Relaxed surfaces of BaLa2Se4 (I-42d)

Miller indices refer to the conventional cell with roughly a = 9.3 Å, c = 9.2 Å. A slab's termination, or an adsorbate's site, needn't be the most stable one. Unless it was free, the lattice is the bulk crystal's, which may come from another functional.

A (100) slab (6 Ba, 12 La and 24 Se atoms), relaxed in r2SCAN with the first 17 atoms held:
42
Lattice="9.2666 0 0 0 9.3305 0 0 0 29.7957" pbc="T T F"
Se 0.574 0.714 12.565
Se 1.743 3.951 12.565
La 1.158 6.998 12.982
Se 7.524 6.252 13.437
Se 4.06 7.744 13.437
Ba 6.95 0 14.152
Ba 4.633 4.665 14.152
Se 4.06 1.586 14.866
Se 7.524 3.079 14.866
La 1.158 2.333 15.321
Se 1.743 5.38 15.738
Se 0.574 8.616 15.738
La 8.108 5.835 16.484
La 3.475 8.161 16.484
Se 5.207 5.38 17.23
Se 6.376 8.616 17.23
La 5.792 2.333 17.647
Se 5.036 5.55 7.982
La 5.661 2.834 8.565
Se 2.982 1.733 8.831
Se 8.549 2.927 8.824
Ba 2.023 4.791 9.169
Ba 0.169 9.275 9.385
Se 8.657 6.282 10.337
Se 2.76 7.703 10.393
La 5.66 6.823 10.557
Se 6.352 0.46 10.816
Se 5.23 3.878 11.253
La 3.496 1.098 11.654
La 8.205 3.506 11.714
Se 2.915 1.646 18.136
Se 8.668 3.017 18.136
Ba 2.193 4.72 19.015
Ba 0.123 9.273 19.017
La 5.792 6.994 19.693
Se 8.574 6.168 19.861
Se 3.01 7.825 19.854
Se 6.557 0.621 20.634
Se 5.027 4.039 20.634
La 3.685 1.28 20.893
La 7.9 3.382 20.893
Se 1.158 2.329 21.687

A (100) slab (6 Ba, 12 La and 24 Se atoms), relaxed in r2SCAN with the first 16 atoms held:
42
Lattice="9.2666 0 0 0 9.3305 0 0 0 29.7957" pbc="T T F"
La 8.108 5.835 12.565
La 3.475 8.161 12.565
Se 5.207 5.38 13.312
Se 6.376 8.616 13.312
La 5.792 2.333 13.728
Se 2.89 1.586 14.183
Se 8.693 3.079 14.183
Ba 0 0 14.898
Ba 2.317 4.665 14.898
Se 8.693 6.252 15.612
Se 2.89 7.744 15.612
La 5.792 6.998 16.067
Se 6.376 0.714 16.484
Se 5.207 3.951 16.484
La 3.475 1.17 17.23
La 8.108 3.496 17.23
Se 2.1 5.338 7.48
Se 0.501 1.176 8.742
La 9.226 4.048 8.719
La 1.315 7.653 9.079
Se 7.74 6.462 9.408
Se 4.088 7.743 9.774
Ba 4.594 4.67 9.905
Ba 6.776 0.126 10.116
Se 7.458 3.151 11.032
Se 4.079 1.691 11.102
Se 1.59 5.035 11.339
La 1.18 2.102 11.696
Se 0.548 8.484 11.911
Se 0.548 0.847 17.885
La 1.18 7.229 18.1
Se 1.59 4.296 18.457
Se 4.079 7.639 18.694
Se 7.458 6.179 18.764
Ba 6.776 9.204 19.68
Ba 4.594 4.661 19.891
Se 4.088 1.587 20.022
Se 7.74 2.869 20.388
La 1.315 1.677 20.717
La 9.226 5.282 21.077
Se 0.501 8.154 21.053
Se 2.1 3.992 22.316

A (100) slab (6 Ba, 12 La and 24 Se atoms), relaxed in r2SCAN with the first 17 atoms held:
42
Lattice="9.2666 0 0 0 9.3305 0 0 0 29.379" pbc="T T F"
Se 5.207 5.38 12.148
Se 6.376 8.616 12.148
La 5.792 2.333 12.565
Se 2.89 1.586 13.02
Se 8.693 3.079 13.02
Ba 0 0 13.735
Ba 2.317 4.665 13.735
Se 8.693 6.252 14.449
Se 2.89 7.744 14.449
La 5.792 6.998 14.904
Se 6.376 0.714 15.321
Se 5.207 3.951 15.321
La 3.475 1.17 16.067
La 8.108 3.496 16.067
Se 0.574 0.714 16.814
Se 1.743 3.951 16.814
La 1.158 6.998 17.23
La 1.158 6.998 8.348
Se 7.66 6.392 8.353
Se 3.923 7.603 8.353
Ba 6.629 0.031 9.02
Ba 4.955 4.634 9.02
Se 3.964 1.678 9.777
Se 7.62 2.987 9.777
Se 1.776 5.242 10.496
Se 0.541 8.753 10.496
La 1.158 2.333 10.637
La 8.057 5.776 11.472
La 3.526 8.22 11.472
Se 7.48 6.374 17.552
Se 4.104 7.622 17.552
Ba 6.934 0.18 18.522
Ba 4.649 4.486 18.522
Se 3.91 1.457 18.987
Se 7.673 3.208 18.987
La 1.158 2.333 19.376
Se 1.602 5.322 20.018
Se 0.715 8.673 20.018
La 7.896 6.255 20.624
La 3.688 7.741 20.624
Se 5.252 5.349 21.367
Se 6.332 8.647 21.367

A (321) slab (10 Ba, 20 La and 40 Se atoms), relaxed in r2SCAN with the first 31 atoms held:
70
Lattice="8.062 0 0 -2.8101 20.0738 0 0 0 29.7644" pbc="T T F"
Ba 5.326 11.499 12.324
Se 1.698 2.991 12.445
Se 0.256 13.053 12.436
Se 5.537 4.8 12.885
Ba -1.442 19.745 12.947
Se 0.33 7.251 13.149
La -1.412 15.445 13.573
Se 6.905 1.234 14.174
La 2.596 18.674 14.191
Se 4.287 13.732 14.387
La 4.038 2.725 14.506
La 5.355 7.739 14.503
Se 3.16 10.134 14.521
Se -0.871 10.149 14.564
Ba 0 4.337 14.816
Se 2.992 5.89 14.928
Se 1.624 15.903 14.937
Ba 1.295 12.583 15.439
Se 5.464 17.712 15.377
Se 3.066 0.089 15.642
La 1.324 8.283 16.065
La 5.333 11.512 16.683
Se -1.23 14.145 16.666
Se 7.023 6.569 16.88
La 0.029 0.577 16.996
Se 5.896 2.972 17.014
La 3.965 15.637 16.999
Se 1.865 2.987 17.056
Ba -0.074 17.249 17.309
Se 4.361 8.741 17.429
Se 2.919 18.802 17.421
Se 0.134 19.449 8.208
Se 1.304 15.565 9.104
Se 4.568 4.163 9.537
La 0.093 12.907 9.531
La 2.546 1.997 9.615
Se 0.655 4.547 9.583
La -1.138 17.257 9.718
Ba 2.662 18.647 9.729
Se 0.049 0.308 10.012
Se -0.685 10.089 9.98
Ba 6.594 6.865 10.246
Se 2.788 12.086 10.392
Se 5.761 14.506 10.529
La 6.762 2.715 11.091
La 2.735 5.604 11.626
Se 4.027 8.277 11.647
Se 4.381 0.824 11.843
La 2.725 14.849 11.791
La 1.369 9.961 12.066
Se 0.527 17.34 12.104
Se 4.501 17.312 12.061
Se 0.257 10.549 17.896
Ba 3.85 5.518 17.98
Se 3.02 12.875 18.012
La 4.09 1.044 18.381
La -0.458 4.315 19.08
La 6.739 8.396 19.294
Se -1.054 19.616 19.26
Se 1.328 6.976 19.356
La 0.008 13.391 19.438
Se 2.03 15.845 19.575
Se -2.151 15.66 19.753
Ba 2.698 9.889 19.949
Se 6.636 1.509 19.98
Se 5.665 11.399 20.072
Ba 4.254 18.395 20.353
Se 5.747 5.956 20.526
La 3.858 13.752 20.654
Se 1.554 12.337 21.666

A (211) slab (12 Ba, 24 La and 48 Se atoms), relaxed in r2SCAN with the first 36 atoms held:
84
Lattice="13.1502 0 0 0.0903 16.1238 0 0 0 27.2143" pbc="T T F"
Se 9.209 2.281 11.589
Se 2.679 6.349 11.576
Se 9.254 10.343 11.589
Se 2.724 14.411 11.576
Se 4.885 0.937 11.705
Se 4.93 8.999 11.705
Se 6.768 5.15 11.794
Se 6.813 13.212 11.794
Se 12.329 3.465 12.429
Se 12.329 7.496 12.39
Se 12.375 11.527 12.429
Se 12.374 15.558 12.39
Ba 1.723 1.285 12.827
La 9.962 5.314 12.826
Ba 1.768 9.347 12.827
La 10.007 13.376 12.826
Se 8.24 7.686 13.594
Se 8.286 15.748 13.594
Se 3.503 3.8 13.736
Se 3.548 11.862 13.736
Ba 6.665 2.625 13.779
La 5.047 6.658 13.78
Ba 6.711 10.687 13.779
La 5.092 14.72 13.78
La 10.769 1.278 14.257
La 0.929 5.313 14.252
La 10.814 9.34 14.257
La 0.974 13.375 14.252
Se 9.254 3.65 15.381
Se 2.679 7.644 15.394
Se 9.3 11.711 15.381
Se 2.724 15.706 15.394
Se 11.505 6.3 15.51
Se 11.551 14.362 15.51
Se 0.193 2.45 15.599
Se 0.238 10.512 15.599
Se 11.101 3.112 7.959
Se 0.774 15.718 8.1
Se 0.495 7.823 8.245
Se 5.858 1.967 8.63
Se 5.444 6.144 8.648
Se 5.818 10.022 8.603
Se 5.554 14.165 8.676
Ba 8.275 4.056 8.821
Ba 8.036 12.2 8.909
La 3.383 0.116 9.083
La 3.342 8.139 9.142
Ba 12.983 5.109 9.602
La 11.929 1.192 9.764
Se 1.806 2.565 9.851
Se 9.954 6.718 9.87
Se 1.762 10.682 9.851
Ba 0.087 13.415 9.934
Se 10.02 14.545 9.86
La 11.875 9.12 10.106
La 7.299 7.922 10.387
La 7.452 16.099 10.429
La 4.334 3.959 10.468
La 4.33 11.992 10.478
Se 5.88 4.972 16.084
Se 5.819 0.824 16.658
Ba 8.497 6.819 16.678
Se 5.935 8.915 16.707
La 3.284 10.587 16.676
Se 5.744 12.819 16.667
Ba 8.479 14.908 16.758
La 3.326 2.756 16.919
La 11.51 3.938 17.428
La 11.685 12.056 17.438
Se 1.44 5.056 17.588
Se 10.131 1.285 17.724
Ba 0.101 7.95 17.729
Se 10.328 9.333 17.68
Se 1.549 13.051 17.662
Ba 13.151 16.08 17.712
La 7.865 10.959 17.851
La 3.919 14.91 17.881
La 7.452 3.159 17.973
La 4.069 6.569 17.974
Se 2.786 9.017 19.036
Se 2.522 0.948 19.105
Se 9.41 4.985 19.107
Se 9.491 12.951 19.12
Se 4.909 4.007 19.22

A (110) slab (8 Ba, 16 La and 32 Se atoms), relaxed in r2SCAN with the first 18 atoms held:
56
Lattice="8.062 0 0 -2.5891 15.1669 0 0 0 28.9953" pbc="T T F"
Se 4.243 6.511 12.826
Se -1.083 14.095 12.826
Se 2.874 2.72 12.871
Se 5.611 10.303 12.871
La 0.007 1.421 13.675
La 2.744 9.004 13.675
Se 7.097 4.283 13.881
Se 1.772 11.867 13.881
Ba 4.031 0 14.498
Ba -1.295 7.583 14.498
Se 1.698 6.153 15.114
Se 4.434 13.736 15.114
La 4.06 4.267 15.32
La -1.265 11.85 15.32
Se 1.865 2.011 16.124
Se 4.602 9.594 16.124
Se 5.896 2.011 16.17
Se 0.571 9.594 16.17
Ba 1.654 3.942 7.99
Se 4.166 2.091 8.454
Se -1.065 9.659 8.545
La 6.512 0.338 9.091
La 1.276 8.181 9.153
Se 3.356 6.066 9.396
Se -0.529 5.837 9.472
Se -2.028 13.644 9.473
Se 2.055 13.423 9.607
Se 0.362 2.387 10.374
La 2.695 0.401 10.486
La 5.491 8.144 10.464
Se 3.09 9.991 10.586
Ba 5.417 3.883 10.981
Ba 0.035 11.468 11.036
Se 5.756 0.589 11.928
Se 0.393 8.102 11.949
La 4.102 12.753 11.934
La 1.395 5.224 12.036
La 0.033 4.256 16.94
Se 5.665 6.143 17.025
La 2.802 11.84 17.096
Se 0.352 13.77 17.07
Ba 7.995 -0.001 17.975
Ba 2.625 7.679 18.008
La 4.044 1.285 18.47
Se 3.003 4.21 18.546
Se 5.782 11.903 18.468
La -1.338 9.076 18.561
Se 2.836 13.97 19.423
Se 0.136 6.274 19.494
Se 1.275 10.318 19.542
Se 6.646 2.697 19.593
La 5.448 5.404 19.809
La 0.165 12.908 19.911
Se 2.036 0.598 20.535
Se 4.732 8.052 20.459
Ba 1.157 3.566 20.994

A (112) slab (6 Ba, 12 La and 24 Se atoms), relaxed in r2SCAN with the first 18 atoms held:
42
Lattice="8.062 0 0 0 13.1953 0 0 0 26.8168" pbc="T T F"
Se 5.464 4.926 11.333
Se 1.433 11.568 11.333
Se 2.919 7.214 11.692
Se 6.95 9.28 11.692
Se 0.423 1.627 12.042
Se 4.455 1.672 12.042
La 2.596 4.121 12.632
La 6.628 12.373 12.632
Se 0.256 5.981 13.562
La 5.281 7.42 13.578
La 1.25 9.074 13.578
Se 4.287 10.513 13.562
Ba 2.589 0 14.053
Ba 6.62 3.299 14.053
Se 4.095 4.971 15.125
Se 0.064 11.523 15.125
Se 5.582 0.617 15.483
Se 1.551 2.682 15.483
Se 0.711 0.179 8.02
Se 4.742 3.12 8.02
Se 5.832 8.063 8.331
Se 1.801 8.432 8.331
La 3.937 5.912 8.921
La 7.968 10.583 8.921
La 2.959 1.193 9.522
La 6.99 2.106 9.522
Se 1.605 3.958 9.718
Se 5.636 12.537 9.718
Ba 7.986 6.623 10.141
Ba 3.955 9.871 10.141
Se 7.08 8.187 16.212
Se 3.049 8.307 16.212
La 1.228 5.599 16.38
La 5.259 10.895 16.38
La 7.951 0.812 17.252
La 3.92 2.487 17.252
Se 6.753 3.645 17.588
Se 2.722 12.85 17.588
Ba 5.08 6.36 17.906
Ba 1.049 10.134 17.906
Se 2.614 4.628 18.77
Se 6.645 11.866 18.77
